Relaxed surfaces of Nb2CSe2 (P3m1)

Miller indices refer to the conventional cell with roughly a = 3.3 Å, c = 9.1 Å. A slab's termination, or an adsorbate's site, needn't be the most stable one. Unless it was free, the lattice is the bulk crystal's, which may come from another functional.

A (0001) slab (2 C, 4 Nb and 4 Se atoms), relaxed in r2SCAN+rVV10 with the first 4 atoms held:
10
Lattice="3.3175 0 0 -1.6587 2.873 0 0 0 29.7391" pbc="T T F"
Nb 0 1.915 11.515
Se 0 0 13.289
Se 1.659 0.958 16.45
Nb 0 0 18.226
Se 1.659 0.958 7.39
Nb 0 0 9.167
C 1.659 0.958 10.391
C 1.659 0.958 19.449
Nb 0 1.915 20.573
Se 0 0 22.349
